Relaxed point defects in Sn2Nb2O7 (C2/m)

Each is one defect in a periodic cell, named by the atoms that it adds and removes. Nearby atoms may have rearranged, and its site needn't be the most stable one. Unless it was free, the lattice is the bulk crystal's, which may come from another functional.

Nb in place of one O atom (Nb17O55Sn16, charge -2, atomic moments summing to 0.8 μB), loosely relaxed in r2SCAN:
88
Lattice="-0.8182 0 10.8365 7.6334 7.2119 5.4698 -7.6334 7.2119 -5.4698" pbc="T T T"
O -5.981 5.652 -3.447
Nb -6.309 7.485 -2.745
O -2.375 8.449 -1.685
O -5.103 7.242 -1.107
Sn -4.063 8.857 -0.176
Sn -4.426 5.469 -0.125
Sn 0.075 1.817 0.121
Sn -0.016 9.01 0.063
O 0.834 3.679 1.063
O -3.414 7.146 1.064
O 0.548 10.702 1.284
O -2.013 11.845 1.283
O -5.985 6.067 1.442
O -1.762 9.039 1.436
O -1.82 2.45 1.62
O -5.601 8.911 1.584
O -1.674 5.143 1.682
Nb -2.164 7.145 2.516
Nb -6.286 7.515 2.599
Nb -2.401 10.42 2.606
Nb 1.905 3.914 2.662
O -0.188 7.234 2.708
Nb -0.294 12.258 2.696
Nb -2.293 3.785 2.846
Nb 1.877 10.67 2.769
Nb 1.781 7.298 2.86
O 1.432 2.336 3.518
O -2.781 8.516 3.704
O 1.297 5.222 3.832
O -2.814 5.789 3.822
O 5.159 9.008 3.794
O 1.331 9.196 3.911
O -1.147 10.705 4.082
O -5.251 7.181 4.178
O 2.982 7.265 4.342
O 1.324 11.878 4.313
O -1.064 3.783 4.353
Sn -4.41 5.472 5.275
Sn -0.378 9.044 5.32
Sn -0.583 1.939 5.378
Sn -4.641 8.87 5.403
Sn -0.365 5.441 5.508
Sn 3.94 5.525 5.545
Sn 3.67 8.955 5.555
Sn -0.357 12.597 5.735
O -3.836 7.155 6.49
O 4.695 7.292 6.484
O -6.518 8.336 6.459
O 0.344 3.763 6.628
O 0.341 10.692 6.615
O -2.2 5.093 6.85
O -2.15 2.331 6.955
O -2.078 9.099 6.984
O -2.209 11.887 7.02
O 2.054 5.769 7.142
O 1.93 8.49 7.084
O -0.594 0.171 8.046
O -4.64 3.848 8.012
Nb -2.548 7.101 7.96
Nb 5.948 7.609 8.048
O -4.618 10.785 8.028
O -0.574 7.036 8.125
Nb -2.695 10.483 8.088
Nb 1.468 3.701 8.173
Nb -2.739 3.774 8.172
Nb 1.453 10.521 8.18
O 3.389 10.79 8.229
Nb 1.401 7.111 8.269
O 3.382 3.712 8.387
O 5.656 6.036 9.096
O -3.108 5.766 9.157
O 0.922 11.919 9.246
O 0.933 2.235 9.289
O 0.89 9.142 9.31
O 0.993 5.083 9.402
O 5.25 8.829 9.509
O -1.526 3.73 9.654
O -1.654 10.706 9.7
O 2.647 7.197 9.772
Sn -0.869 12.583 10.556
Sn -0.823 5.366 10.792
Sn 3.365 8.945 10.864
Sn 3.261 5.513 11.002
O 4.124 7.246 12.029
O 1.633 5.891 12.472
O 1.552 8.668 12.511
Nb 5.107 7.606 13.648
O 4.803 6.187 14.811

Nb in place of one Sn atom (Nb17O56Sn15, charge +3), loosely relaxed in r2SCAN:
88
Lattice="-0.8182 0 10.8365 7.6334 7.2119 5.4698 -7.6334 7.2119 -5.4698" pbc="T T T"
O -6.775 7.841 -4.699
O -5.505 8.94 -2.806
Nb -5.985 7.045 -2.734
O -4.919 7.14 -1.067
Sn -4.045 8.895 -0.158
Sn -3.996 5.499 0.031
Sn -0.054 5.335 0.083
O 0.777 3.499 0.949
O -3.148 7.246 1.046
O 0.85 10.804 1.082
O -1.472 1.994 1.497
O -5.584 5.859 1.573
O -1.773 9.523 1.647
O -1.792 12.285 1.637
O -1.642 4.767 1.701
O -5.708 8.741 1.742
O 1.987 5.721 1.992
O -8.152 7.153 2.337
Nb 1.985 3.646 2.516
O -4.152 3.588 2.625
Nb -2.234 3.348 2.682
Nb -6.241 7.221 2.673
O -0.235 7.404 2.727
Nb -2.173 7.529 2.698
Nb 1.946 10.868 2.656
Nb 1.695 7.413 2.782
Nb -2.35 10.893 2.798
O -0.257 14.263 3.034
O 1.314 12.25 3.745
O 1.458 9.463 3.812
O 5.289 5.687 3.909
O -2.59 6.205 3.888
O -2.849 8.906 3.873
O 1.14 3.994 4.06
O -5.188 7.287 4.285
O -1.16 10.908 4.327
O -1.482 3.624 4.436
O 2.765 7.175 4.374
Sn -0.399 5.321 5.296
Sn -4.31 5.574 5.303
Sn -4.397 8.998 5.359
Sn -0.342 12.619 5.421
Sn 3.626 5.443 5.483
Sn 3.524 8.884 5.494
Sn -0.446 9.198 5.46
Sn -0.596 1.988 5.638
O -3.666 7.329 6.457
O 0.438 10.873 6.534
O 4.332 7.17 6.564
O 0.217 3.698 6.699
O -2.059 5.237 6.886
O -2.161 9.554 6.874
O -6.008 5.793 6.967
O 1.961 8.664 6.98
O -2.162 2.332 7.122
O -2.024 12.324 7.102
O 1.818 5.832 7.182
Nb -2.549 7.299 8.034
O -4.553 3.607 8.069
Nb -2.649 3.888 8.068
Nb 5.473 7.103 8.129
O -0.592 7.339 8.14
Nb 1.517 10.881 8.13
Nb 1.371 3.578 8.225
Nb 1.355 7.319 8.156
Nb -2.649 10.849 8.153
O 3.318 3.704 8.278
O -3.136 5.904 9.112
O -3.163 8.693 9.137
O 4.916 8.561 9.174
O 0.96 9.485 9.247
O 0.938 12.278 9.227
O 0.51 2.147 9.299
O 4.825 5.813 9.364
O 0.897 4.846 9.468
O -1.55 10.764 9.717
O -1.774 3.701 9.757
O 2.373 7.242 9.813
Nb -0.892 1.926 10.75
Sn 3.228 5.551 10.828
Sn -0.751 9.089 10.806
Sn -0.781 12.502 10.811
Sn 3.229 8.969 10.901
O 3.986 7.266 12.133
O 1.519 8.598 12.349
O 3.085 3.758 13.564
Nb 5.207 6.977 13.595
O 5.404 8.208 15.114

Nb in place of one Sn atom (Nb17O56Sn15, charge +2, atomic moments summing to 0.9 μB), relaxed in r2SCAN:
88
Lattice="-0.8182 0 10.8365 7.6334 7.2119 5.4698 -7.6334 7.2119 -5.4698" pbc="T T T"
O -6.76 7.816 -4.721
O -5.557 8.939 -2.787
Nb -5.98 7.059 -2.737
O -4.912 7.138 -1.055
Sn -4.057 8.896 -0.16
Sn -4.011 5.503 0.042
Sn -0.054 5.325 0.086
O 0.749 3.514 0.97
O -3.153 7.25 1.049
O 0.839 10.807 1.088
O -1.485 1.975 1.509
O -5.588 5.86 1.581
O -1.786 9.532 1.649
O -1.794 12.29 1.649
O -1.671 4.768 1.701
O -5.697 8.735 1.693
O 1.995 5.743 1.998
O -8.142 7.153 2.329
Nb 1.975 3.679 2.532
O -4.159 3.569 2.63
Nb 1.954 10.89 2.649
Nb -2.234 3.34 2.68
Nb -6.241 7.245 2.664
O -0.24 7.417 2.726
Nb -2.175 7.526 2.701
Nb 1.696 7.435 2.783
Nb -2.355 10.897 2.808
O -0.261 14.278 3.036
O 1.314 12.256 3.749
O 1.477 9.477 3.813
O 5.284 5.667 3.903
O -2.592 6.205 3.889
O -2.843 8.906 3.884
O 1.171 4.057 4.101
O -5.185 7.293 4.278
O -1.154 10.907 4.332
O -1.46 3.625 4.424
O 2.768 7.171 4.379
Sn -0.384 5.324 5.294
Sn -4.335 5.573 5.31
Sn -4.397 9.002 5.365
Sn -0.353 12.62 5.435
Sn 3.643 5.437 5.469
Sn 3.522 8.876 5.497
Sn -0.442 9.195 5.458
Sn -0.592 1.989 5.63
O -3.679 7.324 6.461
O 0.436 10.87 6.541
O 4.337 7.167 6.564
O 0.202 3.699 6.699
O -2.062 5.236 6.877
O -2.154 9.536 6.86
O -5.995 5.773 6.967
O 1.959 8.646 6.988
O -2.17 2.333 7.095
O -2.038 12.318 7.088
O 1.822 5.82 7.171
Nb -2.547 7.289 8.028
O -4.545 3.601 8.071
Nb -2.644 3.885 8.059
Nb 5.48 7.111 8.133
O -0.59 7.33 8.13
Nb 1.513 10.874 8.14
Nb 1.362 3.597 8.229
Nb 1.355 7.296 8.16
Nb -2.652 10.825 8.156
O 3.315 3.7 8.302
O -3.137 5.896 9.103
O -3.141 8.684 9.137
O 4.923 8.556 9.206
O 0.945 9.475 9.245
O 0.944 12.27 9.241
O 0.55 2.165 9.278
O 0.866 4.894 9.446
O 4.834 5.814 9.379
O -1.766 3.692 9.742
O -1.555 10.762 9.732
O 2.383 7.244 9.808
Nb -0.889 1.916 10.755
Sn 3.249 5.559 10.84
Sn -0.76 9.09 10.814
Sn -0.786 12.508 10.81
Sn 3.24 8.973 10.902
O 3.987 7.271 12.107
O 1.52 8.609 12.34
O 3.099 3.709 13.549
Nb 5.204 6.965 13.585
O 5.414 8.195 15.082

Sn in place of one O atom (Nb16O55Sn17, charge +2), loosely relaxed in r2SCAN:
88
Lattice="-0.8182 0 10.8365 7.6334 7.2119 5.4698 -7.6334 7.2119 -5.4698" pbc="T T T"
O -5.569 8.751 -3.28
Nb -5.891 6.956 -2.78
O -3.838 3.801 -2.656
O -2.314 8.695 -1.612
O -4.911 7.125 -1.13
Sn -4.025 8.934 -0.25
Sn -3.972 5.519 -0.096
O 0.868 3.752 0.831
O -3.395 7.324 0.981
O 0.843 10.748 1.051
O -5.666 5.467 1.542
O -1.613 5.508 1.48
O -6.201 8.252 1.535
O -1.887 9.382 1.519
O -1.556 2.668 1.819
O -1.622 12.115 1.772
O 2.017 5.801 2.002
Nb 1.934 3.72 2.469
Nb -2.139 7.416 2.462
Nb -2.394 4.173 2.6
O -4.31 10.721 2.597
Nb -6.277 6.818 2.709
Nb 1.903 10.768 2.653
O -0.209 7.475 2.765
Nb 1.741 7.468 2.822
Nb -2.356 10.71 2.796
Sn -0.226 2.198 3.541
O -2.927 6.043 3.56
O 1.263 12.235 3.645
O -2.776 8.682 3.811
O 1.421 9.435 3.886
O -1.42 3.914 4.207
O 1.556 4.374 4.194
O -5.278 7.213 4.308
O -1.145 10.692 4.322
O 2.796 7.169 4.427
Sn -4.373 5.516 5.332
Sn -4.395 8.947 5.251
Sn -0.196 5.331 5.398
Sn 3.529 5.359 5.392
Sn -0.417 8.999 5.442
Sn 3.697 8.855 5.53
Sn -0.484 12.401 5.462
Sn -0.613 1.54 6.292
O -3.732 7.287 6.454
O 0.232 3.562 6.619
O 4.468 7.159 6.643
O 0.296 10.715 6.571
O -6.112 5.818 6.729
O -2.446 2.732 6.839
O -2.193 12.067 6.832
O 1.831 5.836 6.934
O -2.151 9.309 6.931
O -1.918 5.453 7.013
O 2.006 8.643 7.01
Nb -2.497 7.361 7.94
O -4.569 10.684 8.003
Nb 1.407 3.777 8.137
Nb -2.729 4.083 8.065
O 7.42 7.213 8.102
Nb -2.69 10.733 8.128
Nb 1.513 10.682 8.083
Nb 5.48 6.797 8.198
Nb 1.391 7.246 8.17
O -0.552 7.405 8.169
O 3.44 10.71 8.158
O -0.545 13.966 8.417
O -3.204 6.014 9.119
O 0.89 5.242 9.191
O 0.835 2.448 9.259
O 0.953 9.303 9.257
O 4.753 5.453 9.37
O 5.252 8.229 9.37
O 1.091 12.033 9.365
O -1.694 3.746 9.639
O -1.48 10.773 9.648
O 2.571 7.202 9.672
Sn -0.838 2.03 10.682
Sn -0.733 5.493 10.745
Sn -0.709 9.061 10.72
Sn 3.462 8.955 10.807
Sn -0.724 12.475 10.786
Sn 3.227 5.494 10.908
O 4.034 7.202 11.955
O 1.656 8.686 12.469
Nb 5.126 6.954 13.567
O 4.412 5.528 14.571
O 4.72 8.331 14.666

Sn in place of one O atom (Nb16O55Sn17, charge +4), loosely relaxed in r2SCAN:
88
Lattice="-0.8182 0 10.8365 7.6334 7.2119 5.4698 -7.6334 7.2119 -5.4698" pbc="T T T"
O -5.644 8.96 -3.125
Nb -5.939 7.1 -2.647
O -4.671 7.1 -1.203
Sn -4 5.463 -0.039
Sn -3.471 8.919 -0.049
O 0.857 3.675 0.825
O -3.076 7.153 1.035
O 0.857 10.903 1.047
O -1.956 9.673 1.317
O -5.706 5.756 1.508
O -1.742 2.088 1.628
O -5.731 8.546 1.615
O -1.713 12.374 1.636
O -1.612 4.951 1.74
O 2.168 5.791 1.973
Nb 2.129 3.719 2.258
O -4.206 3.624 2.638
Nb -2.27 3.515 2.717
Nb -6.313 7.133 2.667
Nb -2.151 7.061 2.742
Nb 1.88 10.76 2.656
Nb -2.308 10.932 2.699
O -0.235 7.258 2.77
Nb 1.687 7.403 2.796
O -4.237 10.813 2.85
O 1.35 12.282 3.61
O -2.68 8.577 3.733
O 1.315 9.408 3.817
O 1.335 3.969 3.897
O -2.709 5.755 3.916
O 5.291 8.443 3.955
O -5.123 7.225 4.173
O -1.154 10.783 4.237
O -1.4 3.413 4.442
O 2.673 7.154 4.408
Sn 1.316 2.11 5.124
Sn -4.241 8.923 5.219
Sn -1.462 1.42 5.43
Sn -0.444 5.155 5.361
Sn 3.618 5.441 5.386
Sn -4.502 5.518 5.366
Sn -0.401 9.049 5.426
Sn -0.405 12.512 5.373
Sn 3.602 8.925 5.457
O -3.62 7.231 6.427
O 4.402 7.169 6.429
O 0.521 3.558 6.51
O 0.355 10.788 6.527
O -6.23 6.263 6.658
O -2.081 12.231 6.825
O -2.133 9.385 6.872
O -1.943 5.186 6.977
O -2.25 2.418 7.089
O 2.04 5.764 7.074
O 1.934 8.608 7.102
Nb 5.486 7.139 8.004
Nb -2.478 7.25 7.974
O -0.557 7.353 8.047
O -4.429 10.804 7.962
Nb -2.533 10.85 8.008
O -4.657 3.775 8.054
Nb -2.714 3.88 8.127
Nb 1.382 7.148 8.117
Nb 1.495 10.905 8.079
Nb 1.44 3.672 8.208
O 7.372 7.217 8.305
O -3.049 5.883 9.136
O 0.705 5.095 9.151
O -2.941 8.639 9.241
O 0.935 12.329 9.217
O 0.844 2.278 9.262
O 4.882 5.785 9.284
O 4.808 8.467 9.26
O 1.049 9.609 9.384
O -1.447 10.859 9.602
O -1.76 3.635 9.761
O 2.308 7.228 9.814
Sn -0.822 1.911 10.733
Sn -0.724 9.168 10.718
Sn -0.879 5.396 10.781
Sn 3.371 5.597 10.809
Sn 2.924 9.065 10.751
Sn -0.75 12.617 10.757
O 4.096 7.304 11.92
O 1.531 8.696 12.437
Nb 5.037 7.149 13.631
O 6.985 7.23 13.641
O 4.467 5.665 14.595

Sn in place of one O atom (Nb16O55Sn17, charge -2), loosely relaxed in r2SCAN:
88
Lattice="-0.8182 0 10.8365 7.6334 7.2119 5.4698 -7.6334 7.2119 -5.4698" pbc="T T T"
Nb -5.823 6.869 -2.799
O -4.659 7.126 -1.286
Sn -3.71 8.971 -0.308
Sn -4.104 5.477 -0.057
Sn -0.054 1.979 0.259
O -3.369 7.27 0.999
O 0.878 3.784 1.069
O 0.782 10.78 1.05
O -5.968 5.887 1.28
O -1.932 9.395 1.412
O -1.926 2.616 1.492
O -1.441 5.431 1.647
O -1.746 12.07 1.556
O -6.047 8.693 1.867
Nb -2.129 7.4 2.49
Nb 2.071 10.729 2.514
O -4.3 3.743 2.627
Nb -2.359 4.035 2.619
Nb 1.914 4.303 2.63
O -0.222 7.636 2.606
O -4.334 10.645 2.617
O -0.141 14.07 2.592
Nb -6.351 7.084 2.736
Nb -2.424 10.693 2.783
Nb 1.714 7.534 2.883
O 1.241 5.721 3.723
O -2.799 6.038 3.655
O -2.667 8.738 3.776
O 1.421 9.398 3.757
O 1.536 12.083 3.865
O -1.126 10.752 4.245
O -1.705 3.627 4.286
O -5.22 7.177 4.288
O 3.067 7.368 4.276
Sn 1.032 2.503 4.36
Sn -4.202 5.441 5.306
Sn 3.678 5.58 5.33
Sn -0.17 12.426 5.332
Sn 3.894 9.04 5.432
Sn -0.347 4.879 5.527
Sn -4.616 8.915 5.516
Sn -0.705 9.055 5.462
Sn -0.906 1.017 5.617
O 0.427 10.712 6.426
O -3.578 7.215 6.485
O 4.548 7.22 6.553
O -2.389 2.1 6.846
O -2.351 4.985 6.833
O 1.943 5.769 6.947
O -6.211 8.227 6.876
O -2.183 9.82 6.904
O -5.956 5.477 6.96
O 2.016 8.575 7.09
O -1.764 12.563 7.071
O -0.34 3.598 7.44
O -0.568 7.064 7.933
Nb -2.506 6.888 8.047
Nb 5.552 6.739 8.118
Nb 1.404 7.128 8.083
Nb 1.429 10.673 8.074
Nb -2.656 11.198 8.068
Nb -2.463 3.556 8.153
Nb 1.331 3.454 8.346
O -0.537 0.123 8.688
O -3.157 5.511 9.148
O 0.85 12.14 9.079
O 4.696 5.409 9.157
O -2.903 8.278 9.232
O 0.792 9.335 9.201
O 1.152 5.09 9.369
O 5.373 8.044 9.466
O 2.53 7.226 9.676
O -1.66 10.802 9.694
O 1.025 2.373 9.787
O -1.541 3.64 9.842
Sn -0.71 5.477 10.816
Sn -0.824 9.075 10.755
Sn -0.865 12.495 10.79
Sn 2.99 5.51 10.862
Sn 3.245 8.917 10.884
O 3.847 7.182 12.031
O 1.246 6.137 12.264
O 1.595 8.786 12.354
Nb 5.21 7.314 13.431
O 3.159 10.672 13.525
O 3.045 3.844 13.591
O 4.624 5.888 14.679
O 4.718 8.719 14.713

Sn in place of one O atom (Nb16O55Sn17, charge +3, atomic moments summing to 0.9 μB), loosely relaxed in r2SCAN:
88
Lattice="-0.8182 0 10.8365 7.6334 7.2119 5.4698 -7.6334 7.2119 -5.4698" pbc="T T T"
O -5.66 8.966 -3.107
Nb -5.93 7.096 -2.656
O -4.662 7.122 -1.176
Sn -4.005 5.47 -0.051
Sn -3.48 8.905 -0.063
O 0.849 3.669 0.804
O -3.077 7.155 1.041
O 0.842 10.907 1.053
O -1.96 9.668 1.325
O -5.704 5.753 1.509
O -1.757 2.102 1.617
O -5.725 8.551 1.616
O -1.711 12.369 1.644
O -1.614 4.953 1.749
O 2.116 5.794 1.968
Nb 2.118 3.727 2.27
O -4.211 3.626 2.649
Nb -2.274 3.516 2.721
Nb -6.309 7.136 2.66
Nb -2.154 7.064 2.749
Nb 1.885 10.757 2.652
Nb -2.311 10.93 2.707
O -0.25 7.27 2.771
Nb 1.685 7.414 2.799
O -4.24 10.809 2.853
O 1.383 12.28 3.615
O -2.68 8.585 3.757
O 1.322 9.416 3.822
O 1.375 3.996 3.949
O -2.701 5.756 3.931
O 5.281 8.442 3.931
O -5.118 7.223 4.166
O -1.149 10.78 4.242
O -1.378 3.412 4.434
O 2.675 7.142 4.41
Sn 1.32 2.125 5.106
Sn -4.241 8.925 5.231
Sn -0.425 5.157 5.349
Sn -1.446 1.415 5.42
Sn 3.629 5.434 5.379
Sn -4.517 5.519 5.369
Sn -0.413 9.048 5.428
Sn -0.418 12.513 5.371
Sn 3.61 8.914 5.451
O -3.637 7.226 6.434
O 4.42 7.163 6.407
O 0.517 3.562 6.519
O 0.349 10.786 6.534
O -6.256 6.255 6.624
O -2.084 12.235 6.81
O -2.139 9.373 6.858
O -1.932 5.193 6.969
O -2.236 2.423 7.076
O 2.047 5.762 7.076
O 1.945 8.606 7.109
O -4.648 3.773 8.045
Nb 5.495 7.137 8.002
Nb -2.473 7.249 7.966
O -0.55 7.356 8.043
O -4.406 10.79 7.976
Nb -2.54 10.847 8.011
Nb -2.707 3.884 8.116
Nb 1.387 7.146 8.117
Nb 1.491 10.902 8.083
Nb 1.439 3.671 8.21
O 7.368 7.234 8.286
O 0.7 5.096 9.147
O -3.054 5.881 9.121
O -2.928 8.626 9.246
O 0.929 12.325 9.218
O 0.842 2.275 9.26
O 4.879 5.772 9.295
O 4.814 8.47 9.264
O 1.044 9.602 9.384
O -1.463 10.856 9.622
O -1.768 3.633 9.754
O 2.311 7.223 9.815
Sn -0.815 1.913 10.743
Sn -0.735 9.168 10.73
Sn -0.873 5.39 10.794
Sn 3.375 5.584 10.813
Sn 2.928 9.057 10.754
Sn -0.758 12.621 10.764
O 4.067 7.299 11.928
O 1.521 8.71 12.424
Nb 5.04 7.147 13.617
O 6.99 7.23 13.631
O 4.477 5.667 14.589

Sn in place of one O atom (Nb16O55Sn17, charge +5, atomic moments summing to 0.8 μB), loosely relaxed in r2SCAN:
88
Lattice="-0.8182 0 10.8365 7.6334 7.2119 5.4698 -7.6334 7.2119 -5.4698" pbc="T T T"
O -5.683 8.941 -3.048
Nb -5.937 7.068 -2.649
O -4.732 7.118 -1.137
Sn -3.497 8.858 -0.066
Sn -4.02 5.438 -0.039
Sn -0.066 5.397 -0.043
O 0.853 3.66 0.841
O -3.087 7.141 1.025
O 0.846 10.889 1.053
O -2.046 9.684 1.261
O -5.712 5.75 1.492
O -1.76 2.078 1.649
O -5.7 8.547 1.627
O -1.71 12.372 1.617
O -1.624 4.952 1.733
O 2.144 5.765 2.003
Nb 2.098 3.713 2.289
Nb -2.273 3.524 2.717
O -4.21 3.614 2.651
Nb -6.303 7.117 2.662
Nb -2.153 7.078 2.735
Nb 1.885 10.758 2.654
Nb -2.325 10.934 2.688
O -0.242 7.275 2.762
Nb 1.685 7.403 2.802
O 1.356 12.266 3.641
O -2.688 8.604 3.707
O 1.32 9.401 3.803
O 1.298 3.945 3.942
O -2.689 5.776 3.92
O 5.305 8.461 3.923
O -5.128 7.214 4.175
O -1.153 10.793 4.217
O 2.676 7.156 4.411
O -1.409 3.438 4.452
Sn 1.363 2.171 5.204
Sn -4.245 8.924 5.211
Sn -1.391 1.485 5.406
Sn -0.443 5.19 5.365
Sn -4.481 5.506 5.355
Sn 3.612 5.452 5.395
Sn 3.606 8.931 5.448
Sn -0.402 9.059 5.424
Sn -0.429 12.509 5.372
O -3.612 7.229 6.416
O 4.397 7.174 6.434
O 0.531 3.588 6.536
O 0.354 10.806 6.5
O -6.202 6.213 6.681
O -2.076 12.221 6.828
O -2.132 9.385 6.889
O -1.94 5.187 6.98
O -2.167 2.417 7.058
O 2.028 5.79 7.085
O 1.918 8.635 7.084
O -4.461 10.787 7.94
O -4.643 3.74 8.029
Nb 5.503 7.122 7.992
Nb -2.488 7.239 7.968
Nb -2.557 10.847 8.011
O -0.634 0.023 8.114
Nb -2.702 3.864 8.116
Nb 1.378 7.18 8.122
O -0.569 7.354 8.059
Nb 1.487 10.885 8.069
Nb 1.435 3.706 8.246
O 7.387 7.192 8.299
O 3.387 3.627 8.351
O -3.089 5.866 9.11
O 0.71 5.127 9.188
O -2.998 8.636 9.231
O 0.935 12.314 9.203
O 0.838 2.291 9.268
O 4.889 5.765 9.258
O 4.9 8.433 9.329
O 1.034 9.591 9.375
O -1.462 10.853 9.599
O -1.757 3.64 9.755
O 2.348 7.25 9.797
Sn -0.828 1.908 10.723
Sn -0.735 9.163 10.712
Sn -0.749 12.599 10.748
Sn 3.396 5.617 10.797
Sn 2.943 9.073 10.754
O 4.214 7.34 11.871
O 1.553 8.666 12.428
Nb 5.052 7.143 13.625
O 4.44 5.663 14.576

Sn in place of one O atom (Nb16O55Sn17, charge -1, atomic moments summing to 0.8 μB), loosely relaxed in r2SCAN:
88
Lattice="-0.8182 0 10.8365 7.6334 7.2119 5.4698 -7.6334 7.2119 -5.4698" pbc="T T T"
Nb -5.84 6.873 -2.803
O -4.741 7.119 -1.244
Sn -3.729 8.917 -0.216
Sn -4.144 5.445 -0.055
Sn -0.084 1.931 0.188
O -3.41 7.23 1.036
O 0.841 3.75 1.101
O 0.762 10.767 1.054
O -5.969 5.863 1.297
O -2.041 9.407 1.329
O -1.943 2.584 1.46
O -1.491 5.395 1.588
O -1.756 12.082 1.555
O -6.051 8.689 1.852
Nb 1.966 4.339 2.522
Nb -2.149 7.36 2.521
Nb 2.066 10.726 2.505
Nb -2.299 3.996 2.614
O -0.252 7.646 2.556
O -4.34 10.668 2.631
O -0.15 14.086 2.578
O -4.256 3.735 2.683
Nb -6.348 7.08 2.737
Nb -2.432 10.697 2.761
Nb 1.693 7.534 2.891
O 1.196 5.696 3.666
O -2.714 5.983 3.706
O -2.667 8.73 3.748
O 1.41 9.389 3.753
O 1.519 12.064 3.856
O -1.368 3.599 4.168
O -1.132 10.737 4.226
O -5.191 7.174 4.271
O 3.04 7.35 4.28
Sn 1.073 2.595 4.473
Sn -4.219 5.443 5.324
Sn 3.685 5.587 5.341
Sn -0.171 12.405 5.317
Sn 3.875 9.042 5.426
Sn -4.623 8.919 5.52
Sn -0.669 9.056 5.458
Sn -0.876 0.992 5.634
Sn -0.3 4.986 5.581
O 0.438 10.71 6.43
O -3.607 7.223 6.495
O 4.533 7.225 6.563
O -2.364 2.114 6.838
O -2.364 5.023 6.841
O 1.903 5.804 6.947
O -6.21 8.24 6.894
O -2.164 9.776 6.914
O -5.98 5.477 6.952
O 2.012 8.595 7.096
O -1.755 12.544 7.066
O -0.35 3.644 7.458
O -4.474 3.477 8.039
O -0.598 7.11 7.998
Nb -2.462 3.572 8.125
Nb 5.545 6.76 8.125
Nb -2.536 6.944 8.065
Nb 1.393 7.161 8.101
Nb 1.461 10.688 8.077
Nb -2.634 11.18 8.051
Nb 1.319 3.456 8.351
O -0.535 0.118 8.694
O 0.865 12.14 9.093
O 4.707 5.418 9.168
O -3.137 5.56 9.171
O 0.819 9.357 9.219
O -3.022 8.325 9.255
O 1.16 5.081 9.387
O 5.4 8.068 9.476
O 2.554 7.227 9.663
O -1.675 10.795 9.694
O 1.005 2.352 9.779
O -1.56 3.634 9.835
Sn -0.813 9.076 10.745
Sn -0.748 5.455 10.785
Sn 3.043 5.503 10.823
Sn -0.869 12.492 10.792
Sn 3.251 8.914 10.898
O 3.872 7.178 12.018
O 1.292 6.145 12.271
O 1.588 8.778 12.358
Nb 5.206 7.302 13.444
O 3.068 3.829 13.581
O 4.617 5.881 14.678
O 4.71 8.706 14.713

Sn in place of one Nb atom (Nb15O56Sn17, charge -3), loosely relaxed in r2SCAN:
88
Lattice="-0.8182 0 10.8365 7.6334 7.2119 5.4698 -7.6334 7.2119 -5.4698" pbc="T T T"
Sn -5.856 7.145 -2.907
O -2.305 5.863 -1.532
O -2.321 8.569 -1.536
O -4.939 7.214 -1.003
Sn -4.119 5.512 -0.071
Sn -4.141 8.915 -0.075
Sn -0.174 5.388 -0.012
Sn -0.132 9.019 -0.028
O -3.344 7.203 1.1
O 0.509 3.787 1.234
O 0.546 10.627 1.201
O -1.862 5.033 1.478
O -1.797 9.344 1.473
O -1.833 2.235 1.614
O -5.755 5.791 1.608
O -5.779 8.63 1.609
O -1.836 12.131 1.563
Nb 1.938 3.697 2.593
Nb -2.154 7.229 2.608
O -0.201 7.236 2.587
Nb 1.939 10.729 2.584
Nb -2.29 3.657 2.684
O -8.199 7.226 2.722
Nb -6.266 7.207 2.701
Nb -2.286 10.72 2.663
Nb 1.749 7.188 2.78
O 3.906 3.762 2.853
O 3.9 10.631 2.898
O -2.662 8.619 3.735
O 1.241 5.186 3.775
O -2.549 5.846 3.789
O 1.319 9.265 3.818
O 1.334 12.017 3.789
O 1.403 2.488 3.899
O 5.423 5.847 3.888
O 5.391 8.573 3.889
O -1.163 10.796 4.246
O -1.158 3.621 4.271
O -5.268 7.222 4.345
O 2.941 7.197 4.298
Sn -0.317 1.912 5.327
Sn -0.316 5.357 5.287
Sn -0.258 9.068 5.305
Sn -0.355 12.521 5.282
Sn -4.365 5.406 5.42
Sn 3.761 5.481 5.429
Sn 3.7 8.921 5.416
Sn -4.411 9.013 5.422
O 0.378 3.641 6.519
O 4.436 7.206 6.517
O 0.415 10.793 6.469
O -3.849 7.212 6.621
O -6.02 5.093 6.741
O -6.113 9.291 6.751
O -2.053 2.156 7.009
O -2.272 4.998 7.027
O 1.843 8.52 6.989
O -2.06 12.236 6.984
O 1.931 5.781 7.085
O -2.192 9.392 7.062
Nb -2.639 3.538 8.127
Nb 1.459 3.706 8.119
Nb -2.614 7.219 8.122
O -0.651 7.197 8.118
Nb 1.448 10.797 8.108
O 3.388 10.822 8.148
Nb -2.628 10.86 8.116
O 3.401 3.602 8.169
Nb 1.301 7.179 8.17
Nb 5.379 7.264 8.248
O 7.212 7.251 8.417
O 0.913 9.407 9.22
O 0.935 2.35 9.318
O 0.864 5.067 9.26
O 0.872 12.149 9.271
O 4.877 5.826 9.355
O 4.834 8.672 9.375
O -1.573 3.616 9.728
O -1.574 10.808 9.731
O 2.412 7.228 9.768
Sn -0.545 1.962 10.95
Sn 3.231 5.502 10.875
Sn 3.191 8.943 10.892
Sn -0.614 12.45 10.943
O 4.011 7.216 11.977
O 1.492 8.563 12.424
O 1.533 5.808 12.45
Nb 5.126 7.223 13.579
